Relaxed structures: I4/mmm Bi2O2Te(112) on C2/c Ta2O5(100)

2 cells of Bi2O2Te(112) on 3 of Ta2O5(100), with [1-10] along [001]; the film is strained by +4.5% and −2.1% in the plane and −0.4% along its normal. The learned potential PET-MAD placed the film on the substrate, for up to three pairs of terminations. DFT then relaxed up to 6 Å on each side of the interface, with the rest of the substrate held and the rest of the film rigid, and the same atoms of each slab alone.

The interface (36 Bi, 126 O, 36 Ta and 18 Te atoms), relaxed in r2SCAN+rVV10:
216
Lattice="0 5.5109 0 -14.5134 0 0 0 0 56" pbc="T T F"
O -9.824 2.388 7.458
O -4.986 2.388 7.458
O -0.148 2.388 7.458
O -14.376 5.141 7.46
O -9.538 5.141 7.46
O -4.7 5.141 7.46
Ta -10.759 0.892 8.266
Ta -5.921 0.892 8.266
Ta -1.083 0.892 8.266
O -12.244 2.119 8.273
O -7.406 2.119 8.273
O -2.568 2.119 8.273
Ta -13.44 3.646 8.267
Ta -8.602 3.646 8.267
Ta -3.764 3.646 8.267
O -11.958 4.876 8.272
O -7.12 4.876 8.272
O -2.282 4.876 8.272
O -10.171 0.986 10.06
O -5.333 0.986 10.06
O -0.495 0.986 10.06
O -14.022 3.737 10.063
O -9.184 3.737 10.063
O -4.346 3.737 10.063
O -12.374 0.108 11.4
O -7.536 0.108 11.4
O -2.699 0.108 11.4
O -11.815 2.864 11.4
O -6.977 2.864 11.4
O -2.139 2.864 11.4
Ta -10.869 1.339 11.794
Ta -6.031 1.339 11.794
Ta -1.193 1.339 11.794
Ta -13.318 4.095 11.795
Ta -8.48 4.095 11.795
Ta -3.643 4.095 11.795
O -14.166 2.291 12.609
O -9.328 2.291 12.609
O -4.49 2.291 12.609
O -10.023 5.046 12.609
O -5.186 5.046 12.609
O -0.348 5.046 12.609
O -11.747 1.221 13.713
O -6.909 1.221 13.713
O -2.071 1.221 13.713
O -12.442 3.976 13.713
O -7.604 3.976 13.713
O -2.767 3.976 13.713
Ta -13.282 2.188 14.53
Ta -8.444 2.188 14.53
Ta -3.607 2.188 14.53
Ta -10.907 4.943 14.53
Ta -6.069 4.943 14.53
Ta -1.231 4.943 14.53
O -14.24 0.659 14.916
O -9.402 0.659 14.916
O -4.565 0.659 14.916
O -9.949 3.414 14.916
O -5.111 3.414 14.916
O -0.273 3.414 14.916
O -12.554 2.548 16.261
O -7.716 2.548 16.261
O -2.879 2.548 16.261
O -11.635 5.304 16.261
O -6.797 5.304 16.261
O -1.959 5.304 16.261
O -9.949 1.682 17.606
O -5.111 1.682 17.606
O -0.273 1.682 17.606
O -14.24 4.437 17.606
O -9.402 4.437 17.606
O -4.565 4.437 17.606
Ta -10.907 0.153 17.991
Ta -6.069 0.153 17.991
Ta -1.231 0.153 17.991
Ta -13.282 2.908 17.991
Ta -8.444 2.908 17.991
Ta -3.607 2.908 17.991
O -12.442 1.12 18.809
O -7.604 1.12 18.809
O -2.767 1.12 18.809
O -11.747 3.876 18.809
O -6.909 3.876 18.809
O -2.071 3.876 18.809
O -5.193 0.048 19.932
O -10.032 0.062 19.917
O -0.351 0.059 19.907
O -14.164 2.825 19.902
O -9.332 2.818 19.913
O -4.487 2.815 19.929
Ta -13.315 1.012 20.687
Ta -8.476 1.026 20.727
Ta -3.646 1.019 20.713
Ta -10.863 3.776 20.726
Ta -1.194 3.772 20.738
Ta -6.017 3.782 20.789
O -11.81 2.25 21.116
O -6.981 2.24 21.114
O -2.127 2.238 21.116
O -12.389 4.997 21.121
O -7.546 4.998 21.113
O -2.707 4.993 21.109
O -9.218 1.446 22.442
O -14.063 1.492 22.377
O -4.338 1.353 22.451
O -10.179 4.16 22.472
O -0.52 4.199 22.471
O -5.41 4.032 22.56
O -7.341 0.009 23.879
O -11.853 0.452 23.985
O -2.57 3.064 23.974
Ta -13.396 1.562 24.125
Ta -8.655 1.46 24.245
Ta -3.712 1.525 24.221
Ta -10.779 4.333 24.247
O -12.302 3.195 24.348
Ta -1.093 4.266 24.277
O -2.287 0.296 24.447
Ta -6.053 4.285 24.378
O -7.238 2.7 24.454
O -14.229 0.024 24.814
O -4.844 0.099 24.949
O -0.212 2.734 25.017
O -9.806 2.813 24.975
O -9.605 0.052 25.147
O -4.793 2.789 25.211
Bi -5.626 2.254 27.347
Te -7.258 4.961 27.318
Bi -13.001 2.521 27.477
O -11.253 3.802 27.827
Te -0.333 5.099 27.785
O -3.877 0.983 27.86
O -11.286 1.16 27.952
O -3.967 3.597 27.959
Bi -9.593 2.451 28.459
Bi -2.291 2.345 28.568
Bi -4.462 5.093 29.445
Bi -11.665 5.209 29.519
O -9.908 1.005 30.296
O -2.688 1.01 30.348
Te -6.481 2.339 30.324
Te -13.574 2.374 30.344
O -2.686 3.742 30.348
O -9.943 3.751 30.256
Bi -0.992 5.11 30.963
Bi -8.203 5.144 31.088
Bi -10.473 2.394 32.117
Bi -3.2 2.38 32.179
O -8.773 0.998 32.885
O -1.516 0.998 32.885
O -8.772 3.739 32.883
O -1.516 3.739 32.883
Te -12.417 5.126 32.892
Te -5.161 5.126 32.892
Bi -14.29 2.33 33.608
Bi -7.033 2.33 33.608
Bi -9.287 5.146 34.695
Bi -2.03 5.146 34.695
O -7.58 0.984 35.445
O -0.324 0.984 35.445
O -7.581 3.753 35.447
O -0.324 3.753 35.447
Te -11.226 2.37 35.454
Te -3.969 2.37 35.454
Bi -13.098 5.086 36.17
Bi -5.841 5.086 36.17
Bi -8.095 2.391 37.257
Bi -0.839 2.391 37.257
O -13.646 0.998 38.009
O -6.389 0.998 38.009
O -13.645 3.739 38.007
O -6.389 3.739 38.007
Te -10.034 5.126 38.016
Te -2.777 5.126 38.016
Bi -11.906 2.33 38.733
Bi -4.649 2.33 38.733
Bi -14.16 5.146 39.819
Bi -6.903 5.146 39.819
O -12.454 0.984 40.569
O -5.197 0.984 40.569
Te -8.842 2.37 40.578
Te -1.585 2.37 40.578
O -12.454 3.753 40.571
O -5.197 3.753 40.571
Bi -10.714 5.086 41.295
Bi -3.457 5.086 41.295
Bi -12.968 2.391 42.381
Bi -5.712 2.391 42.381
O -11.262 0.998 43.133
O -4.006 0.998 43.133
O -11.262 3.739 43.131
O -4.005 3.739 43.131
Te -7.65 5.126 43.14
Te -0.394 5.126 43.14
Bi -9.522 2.33 43.857
Bi -2.266 2.33 43.857
Bi -11.754 5.114 45.004
Bi -4.497 5.114 45.004
O -10.08 0.984 45.682
O -2.823 0.984 45.682
Te -13.692 2.354 45.706
Te -6.435 2.354 45.706
O -10.083 3.724 45.684
O -2.826 3.724 45.684
Bi -8.267 5.108 46.531
Bi -1.01 5.108 46.531
Bi -10.422 2.359 47.472
Bi -3.165 2.359 47.472
O -8.773 1.044 48.1
O -1.516 1.044 48.1
O -8.774 3.669 48.103
O -1.517 3.669 48.103
Te -12.608 5.11 48.301
Te -5.351 5.11 48.301
Bi -14.3 2.352 48.562
Bi -7.044 2.352 48.562

The strained slab of I4/mmm Bi2O2Te(112) alone (36 Bi, 36 O and 18 Te atoms), relaxed in r2SCAN+rVV10:
90
Lattice="0 5.5109 0 -14.5134 0 0 0 0 34.56" pbc="T T F"
Bi -13.009 2.497 6.711
Bi -5.752 2.497 6.712
Te -7.505 5.25 6.963
Te -0.248 5.25 6.963
O -11.292 1.183 7.193
O -4.035 1.183 7.195
O -11.292 3.805 7.197
O -4.035 3.806 7.198
Bi -9.629 2.491 7.804
Bi -2.371 2.491 7.804
Bi -11.745 5.252 8.781
Bi -4.489 5.252 8.782
O -9.953 1.127 9.591
O -2.697 1.126 9.59
Te -13.632 2.498 9.577
Te -6.376 2.498 9.577
O -9.955 3.863 9.589
O -2.699 3.864 9.588
Bi -8.249 5.24 10.21
Bi -0.992 5.24 10.21
Bi -10.452 2.505 11.456
Bi -3.195 2.505 11.455
O -8.774 3.864 12.149
O -1.517 3.864 12.149
O -8.774 1.122 12.15
O -1.518 1.122 12.15
Te -12.419 5.25 12.157
Te -5.162 5.25 12.157
Bi -14.291 2.455 12.874
Bi -7.034 2.455 12.874
Bi -9.289 5.271 13.96
Bi -2.032 5.271 13.96
O -7.582 1.108 14.711
O -0.325 1.108 14.711
Te -11.227 2.495 14.719
Te -3.97 2.495 14.719
O -7.583 3.878 14.712
O -0.326 3.878 14.712
Bi -13.099 5.21 15.436
Bi -5.843 5.21 15.436
Bi -8.097 2.515 16.522
Bi -0.84 2.515 16.522
O -13.648 1.122 17.274
O -6.391 1.122 17.274
O -13.647 3.864 17.273
O -6.39 3.864 17.273
Te -10.035 5.25 17.282
Te -2.779 5.25 17.282
Bi -11.907 2.455 17.998
Bi -4.651 2.455 17.998
Bi -14.162 5.271 19.084
Bi -6.905 5.271 19.084
O -12.455 1.108 19.835
O -5.198 1.108 19.835
Te -8.844 2.495 19.844
Te -1.587 2.495 19.844
O -12.456 3.878 19.836
O -5.199 3.878 19.836
Bi -10.716 5.21 20.56
Bi -3.459 5.21 20.56
Bi -12.97 2.515 21.647
Bi -5.713 2.515 21.647
O -11.264 1.122 22.399
O -4.007 1.122 22.399
O -11.263 3.864 22.397
O -4.007 3.864 22.397
Te -7.652 5.25 22.406
Te -0.395 5.25 22.406
Bi -9.524 2.455 23.122
Bi -2.267 2.455 23.122
Bi -11.756 5.238 24.269
Bi -4.499 5.238 24.269
O -10.081 1.108 24.948
O -2.825 1.108 24.948
O -10.085 3.849 24.95
O -2.828 3.849 24.95
Te -13.693 2.479 24.972
Te -6.436 2.479 24.972
Bi -8.269 5.232 25.796
Bi -1.012 5.232 25.796
Bi -10.424 2.484 26.737
Bi -3.167 2.484 26.737
O -8.774 1.168 27.365
O -1.518 1.168 27.365
O -8.776 3.793 27.369
O -1.519 3.793 27.369
Te -12.61 5.235 27.566
Te -5.353 5.235 27.566
Bi -14.302 2.477 27.828
Bi -7.045 2.477 27.828
